Relaxed structures from a DFT study of gaseous Si(OMe)3(OAc); name: (acetato)trimethoxysilane

They can include metastable forms and fragments. An ion may have rearranged or come apart. Learned potentials proposed many of the starting structures.

The neutral form of Si(OMe)3(OAc) (5 C, 12 H, 5 O and 1 Si atoms, singlet), relaxed in ωB97X-D3(BJ):
23
pbc="F F F"
Si -0.423 -0.003 -0.459
C -2.102 -0.836 -2.341
O -1.721 -0.83 -0.972
H -2.981 -1.488 -2.449
H -2.365 0.179 -2.681
H -1.291 -1.225 -2.98
C 0.498 2.486 -1.016
O -0.56 1.539 -0.912
H 1.459 1.989 -1.218
H 0.588 3.056 -0.08
H 0.26 3.173 -1.843
C 1.569 -1.793 -0.569
O 0.979 -0.591 -1.035
H 2.389 -2.063 -1.251
H 0.84 -2.621 -0.547
H 1.986 -1.657 0.443
O -0.538 -0.258 1.194
C 0.327 0.319 2.051
C 0.029 -0.031 3.485
O 1.231 1.03 1.682
H 0.764 0.44 4.149
H 0.046 -1.124 3.609
H -0.986 0.31 3.739

The cation of Si(OMe)3(OAc) (5 C, 12 H, 5 O and 1 Si atoms, charge +1, doublet), relaxed in ωB97X-D3(BJ):
23
pbc="F F F"
Si -0.068 -0.413 -0.38
C -2.572 -1.512 -0.179
O -1.199 -1.497 -0.602
H -2.629 -1.488 0.919
H -3.111 -0.653 -0.604
H -3.019 -2.443 -0.548
C 0.112 1.813 -2.035
O -0.45 1.12 -0.907
H -0.389 1.428 -2.938
H 1.194 1.641 -2.094
H -0.119 2.878 -1.914
C 1.921 -2.123 -1.183
O 1.361 -0.821 -0.929
H 2.599 -2.031 -2.041
H 1.126 -2.847 -1.411
H 2.487 -2.451 -0.3
O 0.01 -0.03 1.294
C 0.251 1.193 1.646
C 0.508 1.492 3.085
O 0.279 2.124 0.808
H 0.666 2.565 3.245
H 1.395 0.92 3.399
H -0.355 1.135 3.668

The anion of Si(OMe)3(OAc) (5 C, 12 H, 5 O and 1 Si atoms, charge -1, doublet), relaxed in ωB97X-D3(BJ):
23
pbc="F F F"
Si 0.007 -0.017 -0.237
C -2.436 1.079 0.289
O -1.176 1.177 -0.317
H -2.365 1.025 1.391
H -2.993 0.185 -0.044
H -3.023 1.977 0.019
C 1.654 2.103 -0.579
O 1.172 0.9 -1.096
H 2.182 1.96 0.383
H 2.368 2.55 -1.3
H 0.839 2.835 -0.409
C 0.236 -0.98 -2.769
O -0.127 -1.188 -1.432
H -0.126 -1.839 -3.366
H 1.33 -0.899 -2.897
H -0.209 -0.057 -3.185
O 0.967 -0.072 1.217
C 0.027 -0.846 1.874
C 0.541 -1.974 2.726
O -0.891 -1.118 0.919
H 1.239 -1.597 3.49
H 1.079 -2.717 2.098
H -0.296 -2.487 3.225

The neutral form of Si(OMe)2(OAc) (4 C, 9 H, 4 O and 1 Si atoms, doublet), relaxed in ωB97X-D3(BJ):
18
pbc="F F F"
Si -0.105 -0.088 0.804
C -1.7 1.692 1.956
O -0.857 0.548 2.075
H -2.572 1.47 1.32
H -1.15 2.543 1.525
H -2.048 1.961 2.963
C 1.525 -2.165 0.501
O 0.727 -1.35 1.354
H 1.987 -2.949 1.118
H 0.909 -2.639 -0.28
H 2.32 -1.572 0.021
O -1.022 -0.331 -0.577
C -0.223 0.642 -1.204
C 0.278 0.37 -2.58
O 0.711 0.972 -0.205
H -0.567 0.175 -3.255
H 0.945 -0.514 -2.587
H 0.844 1.236 -2.951

The cation of Si(OMe)2(OAc) (4 C, 9 H, 4 O and 1 Si atoms, charge +1, singlet), relaxed in ωB97X-D3(BJ):
18
pbc="F F F"
Si 0.38 0.103 0.245
C 2.683 1.116 1.395
O 1.612 1.047 0.425
H 2.582 0.312 2.136
H 2.628 2.097 1.885
H 3.632 1.019 0.853
C -0.808 -2.106 1.439
O 0.174 -1.064 1.271
H -1.796 -1.659 1.619
H -0.505 -2.697 2.311
H -0.829 -2.746 0.546
O 0.095 -0.301 -1.444
C -0.94 0.477 -1.405
C -1.813 0.778 -2.549
O -1.073 0.982 -0.219
H -1.799 -0.05 -3.269
H -1.396 1.676 -3.038
H -2.827 1.015 -2.202

The anion of Si(OMe)2(OAc) (4 C, 9 H, 4 O and 1 Si atoms, charge -1, singlet), relaxed in ωB97X-D3(BJ):
18
pbc="F F F"
Si -0.508 -1.091 0.024
C -1.363 1.123 1.394
O -1.67 0.05 0.538
H -0.536 1.743 0.998
H -1.06 0.771 2.397
H -2.257 1.766 1.502
C 1.498 -2.01 1.573
O 0.292 -1.302 1.533
H 2.349 -1.386 1.238
H 1.698 -2.344 2.608
H 1.475 -2.912 0.925
O 1.753 1.381 -2.098
C 0.764 0.781 -1.694
C -0.551 0.837 -2.459
O 0.762 0.078 -0.589
H -0.424 1.41 -3.387
H -1.328 1.292 -1.826
H -0.894 -0.188 -2.676
